Relaxed structures from a DFT study of interstitial Co at the 30° Shockley partial in Si (Fd-3m)

They can include metastable forms and reference structures, such as a clean host or a free molecule. Learned potentials proposed many of the starting structures, and made any amorphous part.

The defect in the dipole's cell (CoSi576, net moment 1 μB), relaxed in r2SCAN:
577
Lattice="20.5541 -18.8822 0.9265 19.5229 18.8822 -0.7957 0 0 15.3992" pbc="T T T"
Si 11.994 9.032 -0.317
Si 27.568 9.823 -0.268
Si 16.5 5.888 -0.15
Si 25.383 6.67 -0.177
Si 25.363 9.019 -0.185
Si 14.237 9.805 -0.196
Si 14.268 12.171 -0.169
Si 16.55 3.532 -0.086
Si 23.226 3.53 -0.074
Si 23.173 5.882 -0.126
Si 18.726 6.667 -0.123
Si 18.708 9.023 -0.136
Si 20.932 9.806 -0.133
Si 20.942 12.163 -0.102
Si 23.161 12.949 -0.13
Si 16.509 12.951 -0.108
Si 23.195 15.306 -0.063
Si 21.018 2.74 -0.048
Si 16.584 15.31 -0.021
Si 18.819 16.106 -0.004
Si 12.379 -0.411 0.14
Si 18.915 -0.398 0.08
Si 14.551 0.389 0.067
Si 21.12 0.386 0.058
Si 25.752 -2.745 0.247
Si 12.421 -2.779 0.265
Si 28.088 -6.66 0.402
Si 10.288 -6.036 0.434
Si 10.284 -3.727 0.436
Si 30.33 -5.856 0.522
Si 30.34 -3.476 0.474
Si 8.049 -6.727 0.554
Si 5.879 -2.772 0.671
Si 32.608 -2.719 0.837
Si 5.953 -0.391 0.849
Si 3.789 0.41 0.941
Si 39.558 -0.407 1.072
Si 37.368 0.4 1.125
Si 4.064 2.765 1.163
Si 6.332 3.531 1.243
Si 32.822 -0.377 1.287
Si 6.377 5.895 1.319
Si 33.113 3.614 1.438
Si 33.132 5.95 1.48
Si 8.626 6.649 1.518
Si 30.907 2.869 1.646
Si 28.701 6.713 1.602
Si 28.688 9.052 1.627
Si 10.879 9.833 1.586
Si 9.186 -0.624 1.717
Si 10.95 2.695 1.68
Si 13.136 5.88 1.681
Si 26.505 5.894 1.734
Si 15.36 9.027 1.742
Si 24.254 9.8 1.749
Si 13.173 3.517 1.761
Si 26.546 3.541 1.784
Si 19.843 5.881 1.811
Si 15.368 6.666 1.761
Si 22.06 6.664 1.799
Si 22.039 9.017 1.788
Si 17.592 9.807 1.787
Si 24.255 12.149 1.776
Si 17.612 12.166 1.819
Si 19.841 12.952 1.834
Si 24.473 0.391 1.939
Si 17.679 2.744 1.862
Si 24.347 2.744 1.85
Si 19.896 3.526 1.866
Si 19.898 15.309 1.912
Si 22.12 16.107 1.889
Si 15.596 -0.4 2.04
Si 22.269 -0.401 1.976
Si 28.835 -0.388 1.952
Si 11.246 0.369 2.036
Si 17.801 0.391 2.001
Si 17.966 -16.114 2.097
Si 20.191 -15.318 2.079
Si 20.174 -3.536 2.111
Si 15.722 -2.754 2.126
Si 22.391 -2.753 2.115
Si 20.24 -12.961 2.15
Si 15.821 -12.157 2.204
Si 22.47 -12.178 2.167
Si 15.821 -9.808 2.229
Si 22.486 -9.818 2.196
Si 18.037 -9.026 2.191
Si 24.719 -9.04 2.243
Si 18.014 -6.673 2.178
Si 24.708 -6.678 2.221
Si 13.57 -5.907 2.241
Si 20.232 -5.89 2.168
Si 13.525 -3.553 2.191
Si 26.902 -3.528 2.212
Si 11.387 -9.067 2.346
Si 26.94 -5.89 2.299
Si 9.17 -2.884 2.327
Si 29.13 -2.713 2.311
Si 30.893 0.612 2.266
Si 29.201 -9.851 2.402
Si 11.375 -6.728 2.369
Si 31.458 -6.671 2.476
Si 6.943 -5.955 2.498
Si 6.962 -3.617 2.546
Si 33.704 -5.907 2.669
Si 33.749 -3.541 2.747
Si 7.257 0.366 2.698
Si 36.019 -2.774 2.827
Si 2.722 -0.406 2.861
Si 0.533 0.4 2.914
Si 36.294 -0.419 3.041
Si 34.128 0.381 3.132
Si 7.477 2.707 3.151
Si 34.2 2.764 3.308
Si 32.026 6.719 3.424
Si 9.748 3.434 3.537
Si 29.79 3.717 3.534
Si 9.753 5.825 3.478
Si 29.787 6.025 3.539
Si 11.995 9.025 3.538
Si 11.989 6.646 3.581
Si 27.582 9.811 3.58
Si 14.317 2.737 3.728
Si 27.652 2.768 3.71
Si 16.495 5.882 3.702
Si 23.181 5.883 3.721
Si 18.721 6.664 3.728
Si 25.392 6.675 3.667
Si 18.708 9.022 3.714
Si 25.368 9.024 3.663
Si 14.233 9.812 3.654
Si 20.932 9.807 3.717
Si 14.256 12.181 3.681
Si 20.948 12.164 3.746
Si 16.498 12.953 3.746
Si 23.17 12.951 3.718
Si 27.696 0.4 3.841
Si 21.024 2.742 3.799
Si 16.543 3.525 3.767
Si 23.231 3.53 3.772
Si 16.55 15.313 3.827
Si 23.22 15.309 3.785
Si 18.791 16.106 3.846
Si 18.953 -0.396 3.918
Si 25.523 -0.399 3.911
Si 14.438 0.386 3.948
Si 21.156 0.389 3.897
Si 21.278 -16.114 3.997
Si 16.884 -15.314 4.045
Si 23.519 -15.32 4.022
Si 16.844 -3.54 4.05
Si 19.05 -2.75 4.023
Si 12.226 -0.428 4.046
Si 16.917 -12.958 4.11
Si 23.576 -12.961 4.095
Si 19.137 -12.172 4.084
Si 19.145 -9.815 4.113
Si 21.368 -9.033 4.117
Si 21.348 -6.677 4.102
Si 16.901 -5.892 4.104
Si 23.574 -5.898 4.129
Si 23.521 -3.542 4.061
Si 12.415 -2.774 4.122
Si 25.741 -2.746 4.097
Si 25.818 -12.187 4.161
Si 12.508 -9.833 4.244
Si 25.843 -9.819 4.182
Si 14.713 -9.029 4.163
Si 14.692 -6.68 4.155
Si 28.084 -9.039 4.299
Si 28.092 -6.659 4.251
Si 10.245 -5.915 4.291
Si 10.225 -3.554 4.299
Si 30.346 -3.454 4.295
Si 8.046 -6.725 4.405
Si 30.332 -5.843 4.355
Si 5.922 -2.791 4.516
Si 6.134 -0.429 4.638
Si 32.631 -2.736 4.668
Si 3.927 0.392 4.747
Si 30.936 0.611 4.722
Si 32.989 -0.404 5.029
Si 39.499 -0.408 4.958
Si 37.308 0.396 5.021
Si 4.084 2.756 5.003
Si 6.347 3.521 5.077
Si 6.385 5.889 5.16
Si 33.134 3.613 5.253
Si 33.14 5.951 5.323
Si 30.932 2.867 5.364
Si 8.631 6.647 5.364
Si 10.875 9.841 5.433
Si 10.922 2.681 5.545
Si 13.128 5.868 5.536
Si 28.693 6.729 5.498
Si 28.686 9.063 5.5
Si 13.159 3.5 5.617
Si 26.538 3.549 5.632
Si 26.498 5.901 5.59
Si 15.362 6.66 5.611
Si 22.062 6.664 5.645
Si 15.357 9.023 5.588
Si 22.039 9.016 5.637
Si 17.591 9.804 5.636
Si 24.254 9.798 5.598
Si 24.251 12.146 5.63
Si 28.985 -0.355 5.695
Si 17.684 2.745 5.709
Si 24.341 2.747 5.705
Si 19.899 3.527 5.714
Si 19.845 5.881 5.658
Si 17.614 12.164 5.664
Si 19.843 12.952 5.679
Si 19.896 15.309 5.75
Si 22.124 16.108 5.727
Si 15.631 -0.4 5.846
Si 17.827 0.392 5.824
Si 24.438 0.394 5.828
Si 20.184 -15.318 5.936
Si 22.243 -0.401 5.852
Si 17.956 -16.116 5.955
Si 20.236 -12.96 6.003
Si 15.826 -12.154 6.049
Si 22.466 -12.173 6.02
Si 22.486 -9.814 6.046
Si 18.038 -9.026 6.043
Si 18.012 -6.673 6.032
Si 20.228 -5.891 6.02
Si 13.533 -3.555 6.04
Si 20.166 -3.537 5.959
Si 15.729 -2.754 5.968
Si 22.378 -2.754 5.961
Si 11.089 0.349 5.987
Si 15.822 -9.806 6.079
Si 24.72 -9.033 6.094
Si 24.713 -6.67 6.069
Si 13.575 -5.908 6.084
Si 26.947 -5.878 6.144
Si 26.911 -3.51 6.056
Si 29.148 -2.689 6.133
Si 11.387 -9.066 6.173
Si 11.379 -6.73 6.171
Si 29.201 -9.852 6.251
Si 31.446 -6.658 6.323
Si 9.145 -2.873 6.306
Si 6.938 -5.96 6.354
Si 6.946 -3.622 6.426
Si 33.692 -5.901 6.525
Si 33.729 -3.534 6.613
Si 35.994 -2.768 6.686
Si 2.78 -0.405 6.659
Si 0.587 0.398 6.724
Si 7.092 0.395 6.652
Si 36.167 -0.404 6.931
Si 9.142 -0.621 6.962
Si 33.965 0.419 7.033
Si 7.449 2.725 7.022
Si 34.161 2.782 7.163
Si 9.746 5.832 7.332
Si 32.03 6.718 7.269
Si 9.733 3.443 7.393
Si 29.842 3.563 7.357
Si 29.827 5.918 7.376
Si 11.985 6.65 7.431
Si 11.993 9.03 7.384
Si 27.568 9.825 7.434
Si 27.656 2.771 7.548
Si 25.381 6.674 7.52
Si 25.362 9.021 7.514
Si 14.234 9.809 7.501
Si 14.262 12.176 7.523
Si 27.841 0.426 7.631
Si 14.331 2.736 7.575
Si 16.551 3.532 7.615
Si 23.224 3.531 7.624
Si 16.501 5.888 7.55
Si 23.172 5.884 7.573
Si 18.726 6.667 7.577
Si 18.709 9.024 7.564
Si 20.932 9.806 7.567
Si 20.942 12.163 7.597
Si 23.161 12.949 7.57
Si 16.504 12.952 7.589
Si 23.196 15.305 7.637
Si 25.629 -0.391 7.725
Si 21.017 2.741 7.651
Si 16.557 15.311 7.669
Si 18.801 16.106 7.689
Si 21.289 -16.116 7.84
Si 12.379 -0.411 7.84
Si 18.914 -0.398 7.78
Si 14.551 0.389 7.767
Si 21.118 0.387 7.76
Si 16.863 -15.318 7.898
Si 23.53 -15.323 7.862
Si 23.581 -12.964 7.939
Si 19.131 -12.174 7.936
Si 16.839 -3.537 7.903
Si 23.511 -3.536 7.9
Si 19.046 -2.751 7.877
Si 25.727 -2.742 7.927
Si 16.909 -12.96 7.962
Si 25.823 -12.193 8.005
Si 19.144 -9.817 7.963
Si 25.844 -9.824 8.029
Si 14.707 -9.032 8.014
Si 21.368 -9.033 7.968
Si 14.682 -6.682 8.007
Si 21.352 -6.676 7.951
Si 16.892 -5.891 7.956
Si 23.577 -5.893 7.977
Si 12.422 -2.778 7.965
Si 12.494 -9.818 8.093
Si 28.082 -9.04 8.148
Si 28.085 -6.659 8.1
Si 10.289 -6.035 8.135
Si 10.285 -3.726 8.137
Si 30.313 -3.445 8.139
Si 30.32 -5.836 8.206
Si 8.049 -6.726 8.255
Si 5.879 -2.773 8.372
Si 32.583 -2.721 8.533
Si 5.953 -0.392 8.55
Si 3.789 0.41 8.643
Si 39.554 -0.408 8.77
Si 37.363 0.395 8.822
Si 4.064 2.765 8.863
Si 6.332 3.531 8.943
Si 32.837 -0.384 8.957
Si 6.377 5.896 9.019
Si 33.117 3.609 9.128
Si 33.135 5.948 9.176
Si 8.626 6.65 9.218
Si 30.902 2.894 9.316
Si 28.701 6.718 9.305
Si 28.689 9.055 9.33
Si 10.875 9.843 9.281
Si 9.186 -0.624 9.417
Si 10.95 2.695 9.38
Si 13.137 5.881 9.381
Si 26.503 5.902 9.432
Si 15.359 9.03 9.439
Si 24.255 9.799 9.45
Si 24.348 2.747 9.547
Si 13.174 3.517 9.462
Si 26.544 3.551 9.478
Si 19.843 5.88 9.511
Si 15.368 6.668 9.46
Si 22.06 6.664 9.5
Si 22.039 9.017 9.488
Si 17.591 9.809 9.486
Si 24.255 12.148 9.476
Si 17.609 12.169 9.517
Si 19.839 12.953 9.532
Si 28.831 -0.371 9.632
Si 24.479 0.394 9.637
Si 17.68 2.744 9.562
Si 19.897 3.526 9.567
Si 19.89 15.31 9.605
Si 22.115 16.107 9.585
Si 15.597 -0.4 9.741
Si 22.274 -0.399 9.676
Si 11.246 0.369 9.737
Si 17.802 0.391 9.703
Si 17.963 -16.118 9.796
Si 20.189 -15.32 9.779
Si 20.175 -3.535 9.81
Si 15.724 -2.754 9.827
Si 22.391 -2.752 9.813
Si 20.238 -12.963 9.85
Si 15.823 -12.156 9.902
Si 22.468 -12.179 9.867
Si 15.822 -9.808 9.928
Si 22.484 -9.82 9.895
Si 18.038 -9.026 9.891
Si 24.717 -9.041 9.943
Si 18.015 -6.673 9.878
Si 24.705 -6.679 9.919
Si 13.57 -5.906 9.942
Si 20.232 -5.89 9.868
Si 13.527 -3.552 9.892
Si 26.855 -3.529 9.883
Si 30.906 0.629 9.87
Si 11.388 -9.065 10.047
Si 26.934 -5.889 9.995
Si 9.17 -2.884 10.028
Si 29.058 -2.707 9.958
Si 29.2 -9.849 10.102
Si 11.376 -6.727 10.07
Si 31.451 -6.656 10.166
Si 6.944 -5.957 10.2
Si 6.962 -3.618 10.247
Si 33.701 -5.909 10.365
Si 33.729 -3.545 10.441
Si 7.257 0.366 10.398
Si 36.006 -2.776 10.528
Si 2.718 -0.406 10.561
Si 0.527 0.399 10.614
Si 36.286 -0.421 10.738
Si 34.114 0.368 10.824
Si 7.478 2.707 10.851
Si 34.192 2.753 11.006
Si 32.029 6.715 11.121
Si 9.748 3.435 11.236
Si 29.794 3.711 11.228
Si 9.753 5.827 11.177
Si 29.791 6.021 11.239
Si 11.994 9.032 11.234
Si 11.988 6.651 11.279
Si 27.583 9.809 11.283
Si 14.318 2.736 11.428
Si 27.648 2.785 11.404
Si 16.495 5.883 11.401
Si 23.183 5.882 11.422
Si 18.722 6.665 11.428
Si 25.393 6.674 11.37
Si 18.708 9.022 11.413
Si 25.369 9.023 11.364
Si 14.233 9.814 11.352
Si 20.932 9.807 11.416
Si 14.257 12.183 11.38
Si 20.947 12.165 11.445
Si 16.499 12.955 11.446
Si 23.169 12.951 11.417
Si 27.715 0.425 11.536
Si 21.027 2.742 11.5
Si 16.544 3.526 11.466
Si 23.234 3.529 11.473
Si 16.55 15.314 11.526
Si 23.217 15.309 11.481
Si 18.79 16.107 11.543
Si 18.956 -0.396 11.618
Si 25.538 -0.386 11.608
Si 14.439 0.386 11.648
Si 21.161 0.389 11.597
Si 21.276 -16.115 11.697
Si 16.876 -15.318 11.743
Si 23.518 -15.32 11.722
Si 19.054 -2.75 11.725
Si 12.226 -0.428 11.746
Si 16.915 -12.961 11.809
Si 23.576 -12.96 11.795
Si 19.135 -12.173 11.784
Si 19.144 -9.816 11.813
Si 21.368 -9.033 11.817
Si 21.35 -6.676 11.802
Si 16.902 -5.892 11.804
Si 23.576 -5.895 11.83
Si 16.847 -3.54 11.751
Si 23.52 -3.538 11.763
Si 12.415 -2.775 11.822
Si 25.738 -2.735 11.788
Si 25.819 -12.184 11.86
Si 12.509 -9.835 11.942
Si 25.846 -9.815 11.881
Si 14.713 -9.029 11.863
Si 14.693 -6.68 11.854
Si 28.1 -6.646 11.948
Si 30.242 -3.443 11.926
Si 28.087 -9.03 11.998
Si 10.245 -5.915 11.992
Si 10.225 -3.554 12
Si 8.046 -6.727 12.107
Si 30.345 -5.819 12.055
Si 5.919 -2.791 12.214
Si 6.133 -0.429 12.336
Si 30.975 0.624 12.279
Si 32.71 -2.753 12.413
Si 3.925 0.393 12.445
Si 39.491 -0.406 12.659
Si 37.296 0.396 12.723
Si 4.084 2.757 12.702
Si 33.039 -0.401 12.764
Si 6.347 3.522 12.776
Co 30.88 -1.515 12.9
Si 6.386 5.891 12.859
Si 33.122 3.596 12.953
Si 33.134 5.938 13.021
Si 30.915 2.835 13.064
Si 8.632 6.651 13.062
Si 10.877 9.85 13.129
Si 10.922 2.681 13.245
Si 13.127 5.87 13.234
Si 28.698 6.716 13.202
Si 28.689 9.054 13.203
Si 13.158 3.502 13.316
Si 26.541 3.546 13.337
Si 26.5 5.898 13.293
Si 15.362 6.66 13.309
Si 22.062 6.663 13.345
Si 15.357 9.024 13.287
Si 22.038 9.016 13.336
Si 17.591 9.804 13.335
Si 24.253 9.797 13.299
Si 24.251 12.145 13.33
Si 28.954 -0.363 13.408
Si 17.684 2.745 13.408
Si 24.344 2.746 13.407
Si 19.9 3.527 13.413
Si 19.845 5.881 13.358
Si 17.614 12.163 13.364
Si 19.844 12.952 13.378
Si 19.897 15.31 13.447
Si 22.125 16.108 13.425
Si 15.631 -0.401 13.545
Si 17.827 0.392 13.523
Si 24.448 0.392 13.53
Si 20.18 -15.319 13.635
Si 22.25 -0.401 13.552
Si 17.951 -16.116 13.654
Si 20.235 -12.961 13.703
Si 15.822 -12.161 13.748
Si 22.465 -12.174 13.719
Si 22.486 -9.814 13.746
Si 18.036 -9.028 13.742
Si 18.012 -6.675 13.732
Si 20.229 -5.892 13.72
Si 13.533 -3.557 13.74
Si 20.172 -3.537 13.663
Si 26.898 -3.507 13.748
Si 15.729 -2.755 13.668
Si 22.388 -2.754 13.669
Si 11.089 0.349 13.686
Si 15.82 -9.811 13.778
Si 24.72 -9.034 13.794
Si 24.715 -6.67 13.769
Si 13.575 -5.909 13.784
Si 26.95 -5.876 13.843
Si 29.204 -9.847 13.949
Si 11.388 -9.069 13.872
Si 11.379 -6.732 13.871
Si 29.134 -2.746 13.9
Si 31.455 -6.646 14.025
Si 9.143 -2.874 14.005
Si 6.937 -5.96 14.054
Si 6.944 -3.622 14.125
Si 33.706 -5.904 14.233
Si 33.787 -3.539 14.346
Si 36.03 -2.764 14.404
Si 2.779 -0.404 14.357
Si 0.586 0.399 14.423
Si 7.092 0.395 14.35
Si 36.158 -0.396 14.643
Si 9.142 -0.621 14.66
Si 7.448 2.726 14.721
Si 33.957 0.445 14.767
Si 34.162 2.8 14.873
Si 9.746 5.833 15.03
Si 32.029 6.711 14.969
Si 9.732 3.444 15.092
Si 29.845 3.529 15.073
Si 29.831 5.894 15.08
Si 11.985 6.652 15.128
Si 27.848 0.402 15.349
Si 14.331 2.736 15.274
Si 27.655 2.753 15.254
Si 25.63 -0.396 15.434
Si 21.289 -16.115 15.539
Si 16.865 -15.312 15.599
Si 23.529 -15.323 15.561
Si 23.581 -12.964 15.638
Si 19.133 -12.171 15.636
Si 16.838 -3.538 15.603
Si 23.528 -3.536 15.611
Si 19.046 -2.751 15.576
Si 16.911 -12.956 15.662
Si 25.824 -12.193 15.704
Si 19.146 -9.815 15.663
Si 25.845 -9.824 15.729
Si 14.706 -9.036 15.713
Si 21.37 -9.031 15.667
Si 14.681 -6.685 15.707
Si 21.355 -6.674 15.65
Si 16.892 -5.892 15.655
Si 23.581 -5.893 15.678
Si 12.493 -9.824 15.792
Si 28.083 -9.04 15.847
